Relaxed structures: amorphous B60C35H5 at 2.360 g/cm³

A learned potential made each cell by melting and quenching, and DFT then relaxed it at 0 K.

A cell of the glass, at a fixed density (B63C37H5), relaxed in r2SCAN+rVV10:
105
Lattice="9.2654 0 0 0 9.2654 0 0 0 9.2654" pbc="T T T"
B 8.047 7.5 0.105
C 3.877 6.763 0.387
H 1.688 8.917 0.358
C 0.199 2.139 0.593
C 3.099 2.568 0.556
C 0.09 6.701 0.564
B 3.655 4.102 0.737
B 4.584 9.253 0.693
C 7.333 4.895 0.896
C 6.785 2.231 1.07
B 1.646 2.38 1.218
B 6.383 3.697 1.314
B 3.992 1.478 1.357
B 8.886 5.16 1.435
H 5.249 5.402 1.38
B 8.884 8.229 1.414
B 0.076 0.673 1.468
B 5.726 1.137 1.514
C 4.961 4.368 1.551
B 7.116 7.592 1.557
B 8.26 2.072 1.664
B 0.302 3.501 1.713
C 3.686 7.135 1.801
B 5.756 8.607 1.796
B 3.695 8.667 2.019
B 0.599 6.944 2.108
B 7.399 5.893 2.329
B 3.848 4.67 2.685
B 2.099 7.394 2.679
B 1.327 1.226 2.838
B 1.636 2.942 2.825
B 8.268 7.443 2.821
C 4.816 1.576 2.883
C 8.938 5.926 2.925
C 3.622 6.208 2.899
B 8.748 1.07 3.024
B 5.527 4.044 3.044
B 5.899 0.335 3.124
B 2.431 9.213 3.239
B 0.032 2.639 3.357
C 6.573 5.117 3.41
B 4.163 0.199 3.463
C 2.758 3.816 3.522
C 5.287 2.658 3.824
B 7.405 0.585 4.041
B 2.455 6.415 4.107
B 8.427 8.46 4.125
B 4.253 3.875 4.32
B 1.83 8.001 4.34
B 8.889 5.437 4.435
B 2.066 4.747 4.469
B 4.12 6.405 4.498
B 8.761 3.718 4.631
B 5.998 5.907 4.593
B 7.303 4.685 4.796
B 3.228 9.035 4.814
B 8.487 1.998 4.87
B 6.433 2.087 4.86
C 0.402 8.02 5.016
B 6.432 8.856 5.047
C 3.157 7.438 5.234
C 4.76 5.167 5.27
C 7.44 3.209 5.437
C 6.244 7.314 5.424
B 0.878 4.905 5.558
B 0.008 6.589 5.618
B 7.556 6.163 5.678
C 3.06 0.88 5.863
C 0.272 1.354 5.925
C 5.878 0.881 5.967
B 1.82 1.774 6.15
B 0.484 9.088 6.092
B 4.427 1.471 6.231
C 5.6 6.989 6.696
B 6.909 2.633 6.754
C 2.055 3.14 6.85
C 4.997 5.615 6.754
B 3.044 7.26 6.75
C 0.919 4.065 6.892
C 8.492 6.446 6.944
C 4.418 2.711 7.143
H 2.638 6.062 7.087
C 3.323 3.653 7.171
B 8.954 0.929 7.328
B 6.403 0.373 7.355
B 3.029 0.642 7.424
B 3.654 5.19 7.642
C 0.392 8.826 7.622
C 7.585 1.564 7.741
C 5.724 3.147 7.733
C 9.098 3.9 7.721
B 8.175 5.166 7.746
B 5.893 4.677 7.829
B 5.575 8.124 7.83
B 8.598 7.677 7.851
C 3.111 8.329 7.863
B 3.052 2.147 8.282
B 1.706 8.685 8.449
B 8.905 2.518 8.459
B 6.577 2.216 8.771
C 6.952 5.328 8.756
H 6.718 6.397 8.761
C 4.31 8.076 8.848
C 3.567 5.489 9.167
H 0.957 6.622 9.163

A cell of the glass, at a fixed density (B63C37H5), relaxed in r2SCAN+rVV10:
105
Lattice="9.2654 0 0 0 9.2654 0 0 0 9.2654" pbc="T T T"
C 1.772 0.836 0.031
C 9.129 7.859 0.009
B 1.801 4.783 0.142
B 2.707 6.936 0.234
C 5.401 0.342 0.324
B 7.437 6.17 0.32
C 6.068 3.948 0.45
C 9.115 6.497 0.395
C 0.211 2.72 0.634
B 6.487 1.404 0.67
C 7.103 4.793 0.763
C 3.025 5.5 0.83
B 5.579 8.127 0.764
B 4.121 1.059 0.863
B 1.225 8.899 0.859
B 8.17 0.848 1.042
B 0.539 4.096 1.16
C 8.891 8.73 1.203
B 1.222 1.731 1.252
C 5.971 2.759 1.351
C 2.314 7.963 1.399
B 4.413 2.562 1.79
C 9.067 6.347 1.85
C 3.481 8.727 1.832
B 7.947 4.147 1.854
C 4.757 8.026 2.129
C 9.238 4.968 2.338
B 3.288 5.126 2.319
B 7.214 1.46 2.395
B 8.693 7.724 2.414
B 3.373 0.899 2.479
C 7.116 3.017 2.486
H 6.248 5.748 2.604
C 1.936 1.638 2.683
C 3.697 3.625 2.711
B 1.925 7.416 2.863
B 2.242 3.109 3.197
B 5.094 9.102 3.275
C 2.737 6.162 3.363
B 4.775 7.074 3.383
C 6.358 0.722 3.489
C 5.982 6.118 3.615
B 1.407 0.723 3.904
B 6.5 3.414 3.857
B 0.149 4.745 3.875
C 8.181 7.936 3.863
B 4.656 3.42 4.049
C 1.467 8.419 4.024
B 7.459 6.547 4.118
C 1.412 3.917 4.302
B 3.857 0.533 4.402
B 5.844 1.919 4.387
B 7.13 8.931 4.386
B 5.691 4.822 4.474
B 2.334 5.181 4.538
B 3.414 6.826 4.71
B 0.178 8.007 4.754
B 4.342 8.205 4.827
C 8.365 5.446 4.853
C 4.416 1.898 5.001
H 8.146 1.913 4.97
B 7.269 4.314 5.105
B 2.661 8.679 5.121
B 7.216 2.588 5.202
C 1.178 1.468 5.284
B 1.44 2.975 5.537
B 4.416 4.507 5.654
C 3.255 5.627 5.728
C 6.812 8.672 5.92
B 5.799 2.023 6.225
B 6.022 4.859 6.201
B 8.904 5.975 6.241
B 5.36 8.221 6.201
B 4.062 2.568 6.341
B 0.314 1.187 6.424
C 0.182 7.532 6.36
B 2.133 0.704 6.496
B 6.999 3.499 6.607
B 8.207 8.632 6.558
B 6.002 0.477 6.843
H 6.335 5.961 6.839
B 5.251 3.594 7.03
B 1.777 8.218 7.007
B 2.149 3.224 7.054
B 2.797 5.833 7.164
C 2.968 1.894 7.318
B 4.302 7.687 7.369
C 8.886 4.959 7.464
C 8.192 3.757 7.586
B 8.69 0.626 7.662
B 1.125 0.402 7.922
C 2.331 4.519 7.935
B 5.575 6.579 7.866
C 2.856 7.292 7.877
B 0.061 8.33 7.858
H 4.941 5.574 8.288
B 6.304 0.722 8.362
H 7.006 8.008 8.479
B 5.026 4.062 8.619
B 8.53 2.693 8.677
B 0.36 5.344 8.733
C 7.739 1.317 8.786
B 3.082 1.512 8.821
B 3.509 4.603 8.957
C 6.457 7.229 9.025

A cell of the glass, at a fixed density (B62C36H6), relaxed in r2SCAN+rVV10:
104
Lattice="9.2055 0 0 0 9.2055 0 0 0 9.2055" pbc="T T T"
B 3.581 0.291 0.158
B 2.556 5.303 0.302
B 7.917 3.597 0.54
C 2.675 8.211 0.48
B 4.739 2.848 0.566
B 7.82 5.405 0.579
C 1.205 2.94 0.657
H 4.426 4.181 0.735
B 6.112 5.721 0.909
C 9.159 6.164 0.92
B 0.752 0.557 1.008
C 8.576 8.993 0.959
B 2.069 1.765 1.163
B 6.433 2.789 1.188
C 9.157 2.971 1.179
C 5.988 8.694 1.153
B 5.992 7.253 1.294
B 3.805 1.653 1.388
B 4.617 0.126 1.508
B 0.095 7.561 1.498
B 7.215 0.363 1.696
B 5.267 4.271 1.65
B 6.976 4.389 1.766
B 2.044 8.407 1.914
B 2.516 5.657 2.03
B 0.718 5.81 2.339
C 1.538 0.69 2.412
C 6.778 1.673 2.473
B 9.013 3.123 2.657
C 4.234 0.803 2.918
B 2.783 1.675 2.881
B 1.456 7.221 2.853
C 4.588 4.625 3.044
B 3.128 4.146 3.094
C 7.731 4.114 3.097
C 3.587 5.754 3.103
B 5.455 1.685 3.316
B 0.078 4.691 3.355
H 8.986 9.173 3.428
B 7.66 2.457 3.542
C 0.557 0.715 3.585
C 9.174 2.053 3.789
C 2.437 2.985 3.81
B 2.803 7.923 3.764
B 0.921 3.295 3.985
C 3.815 8.959 3.989
H 6.412 6.856 4.087
H 7.934 8.086 4.076
B 5.229 4.2 4.354
B 7.927 4.889 4.442
C 3.29 6.405 4.395
H 1.098 0.408 4.486
C 5.399 2.621 4.568
B 1.796 6.893 4.627
B 6.993 7.853 4.781
C 0.076 4.32 5.015
B 6.815 5.967 5.125
B 8.616 2.735 5.161
B 6.778 2.415 5.285
B 3.041 3.242 5.273
C 4.58 9 5.324
C 6.095 9.039 5.334
C 5.387 5.271 5.489
C 4.183 6.297 5.642
C 4.3 2.414 5.656
C 1.026 6.721 5.996
B 6.937 0.772 6.221
B 3.978 0.962 6.239
B 0.894 5.077 6.174
C 7.396 7.01 6.165
B 4.645 7.681 6.22
C 9.173 1.829 6.273
C 2.508 4.339 6.275
B 8.85 7.392 6.341
C 8.47 0.632 6.516
H 5.591 4.786 6.459
B 3.387 5.524 6.768
C 1.142 2.154 6.916
B 6.595 2.389 6.966
B 4.912 2.66 7.065
B 2.056 0.967 7.193
B 1.456 3.626 7.217
B 1.713 7.378 7.282
C 9.053 8.779 7.326
B 6.621 7.115 7.506
C 1.342 8.872 7.483
C 0.299 4.726 7.805
C 5.163 7.779 7.781
B 6.382 1.079 7.892
B 3.589 1.326 7.927
B 4.78 0.124 8.029
B 3.056 4.054 8.038
B 7.939 4.406 8.241
C 4.054 2.861 8.306
C 3.657 5.687 8.313
B 6.757 5.7 8.455
B 5.076 6.333 8.53
B 6.912 2.766 8.621
B 8.118 8.708 8.64
B 2.456 6.847 8.699
B 6.32 8.708 8.669
B 1.49 4.045 8.842
B 0.923 5.772 8.906
B 1.895 0.283 8.954

A cell of the glass, at a fixed density (B63C36H5), relaxed in r2SCAN+rVV10:
104
Lattice="9.2325 0 0 0 9.2325 0 0 0 9.2325" pbc="T T T"
B 7.875 2.84 0.035
B 9.028 1.533 0.105
B 2.345 1.281 0.168
B 2.946 7.597 0.288
C 8.26 5.803 0.421
C 5.599 8.412 0.38
C 5.843 7.06 0.529
B 3.578 3.343 0.615
C 5.163 3.477 0.627
B 1.907 5.284 0.604
H 0.708 8.159 0.599
B 8.076 0.021 0.66
B 7.978 4.358 0.678
C 1.106 1.588 1.045
B 7.32 1.728 1.11
B 6.396 0.272 1.168
B 6.861 6.286 1.393
C 2.489 6.595 1.386
C 9.205 8.309 1.388
C 2.366 3.993 1.524
B 8.522 6.823 1.585
B 6.129 4.092 1.722
C 7.556 3.302 1.824
B 0.169 0.683 1.89
B 1.366 2.866 1.942
H 3.541 1.026 2.196
B 2.982 5.216 2.164
C 6.052 5.498 2.532
C 2.054 7.298 2.749
B 6.065 8.872 2.7
B 0.639 7.948 2.801
H 1.948 0.851 2.922
B 8.497 3.632 3.033
B 3.263 8.363 2.996
C 2.988 0.638 3.078
B 7.684 6.272 3.071
B 4.905 6.299 3.167
C 4.773 7.966 3.216
C 9.16 1.365 3.313
C 0.533 2.749 3.351
C 3.702 5.346 3.539
B 6.512 4.537 3.799
H 1.014 5.328 3.798
B 2.344 6.186 3.768
C 8.015 4.822 3.873
B 7.28 8.926 3.967
B 3.595 1.567 4.152
C 7.673 7.361 4.24
B 9.013 8.306 4.188
C 8.561 0.693 4.42
B 1.526 3.398 4.435
B 5.556 9.033 4.362
B 4.02 4.069 4.529
C 4.978 1.222 4.739
C 2.954 2.892 4.65
C 5.587 3.878 4.825
C 1.462 5.075 4.824
B 4.973 7.385 4.752
B 3.054 5.528 5.057
B 5.965 2.356 5.211
B 6.523 7.921 5.239
B 8.24 5.297 5.327
B 8.778 7.111 5.46
H 1.658 9.049 5.484
C 3.951 6.729 5.74
C 0.473 5.615 5.82
B 4.206 0.498 5.943
B 8.551 1.37 5.852
B 2.518 2.629 6.153
B 5.823 4.701 6.209
B 4.115 5.296 6.326
B 2.688 9.116 6.312
B 7.103 2.079 6.442
B 0.823 2.265 6.5
B 1.14 0.525 6.573
B 8.551 2.956 6.628
C 7.169 5.459 6.604
B 7.396 7.066 6.815
C 6.666 8.439 6.779
B 8.57 4.626 6.885
B 3.417 7.6 6.909
B 9.097 7.404 7.131
B 4.742 1.559 7.184
B 7.415 0.519 7.312
C 3.62 2.659 7.32
B 4.409 4.11 7.408
B 0.7 5.709 7.389
B 5.431 9.212 7.354
C 0.444 8.772 7.647
C 6.161 1.607 7.745
B 2 8.887 7.858
B 3.386 5.399 8.044
B 8.348 6.001 8.053
B 0.034 3.012 8.182
C 1.847 5.098 8.285
C 3.734 7.026 8.297
C 8.571 0.309 8.399
B 1.599 3.55 8.397
C 2.858 2.577 8.68
B 4.397 8.699 8.662
C 4.779 4.616 8.824
B 4.928 6.134 8.98
B 6.16 2.32 9.148
C 2.922 9.122 9.13

A cell of the glass, at a fixed density (B63C37H5), relaxed in r2SCAN+rVV10:
105
Lattice="9.2654 0 0 0 9.2654 0 0 0 9.2654" pbc="T T T"
H 2.571 0.601 0.017
C 3.643 7.504 0.025
B 7.393 1.228 0.08
B 4.903 2.147 0.081
B 7.567 7.513 0.07
H 2.9 6.697 0.277
C 8.949 1.209 0.482
B 8.089 4.526 0.536
B 0.251 5.733 0.549
B 2.606 3.626 0.636
B 1.926 5.291 0.586
B 6.736 8.968 0.552
B 0.014 2.774 0.808
C 8.798 7.099 0.981
C 4.309 7.905 1.116
C 4.703 1.253 1.378
C 5.273 9.042 1.351
B 7.742 0.591 1.609
C 0.024 0.228 1.756
B 3.284 1.303 1.765
B 8.3 5.684 1.819
C 0.152 8.052 1.928
C 2.227 4.588 1.951
C 9.125 3.146 2.422
B 4.727 7.176 2.444
B 0.705 1.286 2.647
B 5.532 1.903 2.649
B 0.716 4.466 2.645
C 2.213 1.451 2.708
C 7.023 1.485 2.726
B 3.543 4.583 2.857
C 4.737 5.681 2.919
C 5.482 8.568 2.878
B 7.758 2.967 3.223
B 6.186 5.179 3.233
C 7.48 6.115 3.21
H 7.24 7.168 3.154
C 0.653 7.428 3.227
B 9.236 5.943 3.306
B 6.637 0.074 3.586
C 0.056 2.145 3.776
B 2.646 0.469 3.872
C 3.787 3.42 3.941
B 4.179 8.828 3.918
B 8.013 1.366 4.011
B 2.634 2.375 3.969
C 5.204 2.798 3.959
C 6.431 3.808 3.962
B 2.043 7.982 3.994
B 3.999 5.908 4.316
B 0.155 4.691 4.469
B 3.537 7.412 4.574
B 8.171 5.784 4.829
B 0.371 7.831 4.804
C 7.495 0.247 4.911
B 1.09 2.633 4.916
B 3.222 4.48 5.01
B 3.924 0.912 5.098
B 7.922 3.983 5.105
C 5.175 1.91 5.235
B 6.572 4.981 5.195
B 1.397 9.12 5.274
B 2.152 1.387 5.402
B 1.526 4.363 5.378
B 6.25 0.835 5.706
B 4.113 8.519 5.714
C 8.915 6.858 5.81
B 2.49 7.769 5.832
B 8.678 8.989 5.807
B 4.007 5.532 6.052
B 0.346 5.347 6.199
C 5.582 5.633 6.216
B 2.631 0.161 6.518
B 0.413 2.539 6.526
C 8.189 3.194 6.518
B 5.155 2.802 6.641
B 2.516 4.884 6.725
C 2.829 6.67 6.913
C 5.106 8.187 6.91
B 6.012 6.907 7.008
B 8.335 7.486 7.144
C 5.902 0.227 7.161
B 2.746 1.741 7.291
B 5.645 4.416 7.302
C 8.797 4.468 7.275
B 6.769 2.954 7.35
C 8.579 9.043 7.379
H 2.054 6.512 7.668
B 5.486 1.599 7.8
C 1.309 2.116 7.824
C 4.061 2.42 7.787
B 3.893 7.556 7.779
B 7.608 5.165 8.022
C 7.261 6.708 8.009
B 7.134 9.238 8.029
B 1.977 0.549 8.217
B 0.32 0.543 8.325
B 2.435 4.363 8.401
B 0.101 4.161 8.753
C 5.046 4.557 8.786
C 6.499 2.392 8.914
B 6.548 4.059 8.901
C 1.335 3.11 8.989
C 3.982 3.482 8.985
H 4.807 5.54 9.173

A cell of the glass, at a fixed density (B63C37H5), relaxed in r2SCAN+rVV10:
105
Lattice="9.2654 0 0 0 9.2654 0 0 0 9.2654" pbc="T T T"
B 7.134 2.919 0.036
B 5.735 1.908 0.077
C 6.648 4.496 0.059
C 7.33 8.381 0.174
C 4.606 7.911 0.292
C 2.988 3.829 0.691
B 4.454 1.153 0.836
H 1.926 1.323 0.932
B 3.336 5.375 0.87
C 0.824 1.412 0.995
B 4.318 2.96 1.04
B 5.445 4.441 1.242
B 7.443 4.284 1.368
C 1.289 8.018 1.441
B 3.848 8.964 1.422
B 5.097 7.252 1.602
B 0.349 0.065 1.704
C 4.627 5.781 1.748
C 1.848 3.732 1.837
H 7.367 6.417 1.794
B 7.263 8.643 1.776
B 0.731 2.617 1.966
B 7.761 2.812 2.121
B 5.304 0.374 2.225
C 7.718 5.531 2.315
C 5.119 3.238 2.399
B 2.445 8.67 2.372
B 1.134 6.844 2.508
C 5.986 8.161 2.484
B 1.401 5.077 2.606
C 8.361 0.051 2.673
B 6.161 1.96 2.661
H 2.467 3.283 2.652
B 9.111 5.767 2.937
B 5.206 4.8 2.982
B 7.777 1.498 3.224
C 8.927 2.591 3.164
B 4 6.13 3.33
C 2.46 6.073 3.401
C 6.779 5.157 3.467
H 7.018 4.106 3.718
C 0.193 7.226 3.797
B 5.079 0.87 3.865
B 4.839 2.678 3.867
B 8.358 8.351 3.892
C 2.233 8.782 3.894
C 0.461 4.75 4.063
B 5.726 8.158 4.067
C 3.697 1.64 4.315
B 6.452 1.818 4.441
B 1.961 4.976 4.357
B 1.873 7.331 4.439
B 0.141 3.302 4.475
B 5.339 5.6 4.476
C 4.725 7.01 4.488
B 2.505 0.77 4.645
B 9.263 6.069 4.75
B 7.018 5.468 4.989
C 7.234 8.367 5.053
B 6.099 0.286 5.295
B 3.788 3.031 5.272
B 5.606 3.194 5.314
C 2.522 4.116 5.507
C 5.859 4.682 5.732
C 8.177 6.124 5.78
B 3.644 1.377 5.936
C 2.384 6.913 5.947
B 3.996 6.99 5.901
B 1.238 3.078 6.035
C 7.308 7.282 6.001
B 6.414 1.801 6.182
B 1.892 1.43 6.312
B 2.365 5.405 6.478
B 8.467 3.312 6.579
B 7.605 4.846 6.597
B 4.708 2.575 6.669
H 1.998 7.584 6.733
B 5.087 0.869 6.79
C 7.867 1.865 6.755
B 4.951 5.022 6.967
C 4.834 6.615 7.248
B 6.436 6.755 7.232
B 8.767 0.854 7.555
C 1.429 0.87 7.672
B 1.875 2.607 7.683
B 0.392 3.46 7.814
C 4.388 3.757 7.752
C 2.111 5.168 8.068
B 8.29 2.471 8.185
B 7.32 5.496 8.231
C 0.665 4.905 8.299
C 5.209 0.698 8.422
C 2.871 3.753 8.372
B 8.429 8.717 8.394
B 4.012 6.932 8.528
B 0.242 7.317 8.536
B 2.224 9.005 8.456
C 8.954 5.889 8.568
B 0.568 1.806 8.707
B 7.784 7.054 8.74
B 5.412 3.584 8.935
B 3.808 9.25 8.95
C 2.654 6.306 8.997
B 5.866 8.727 9.049
C 1.647 7.648 9.169
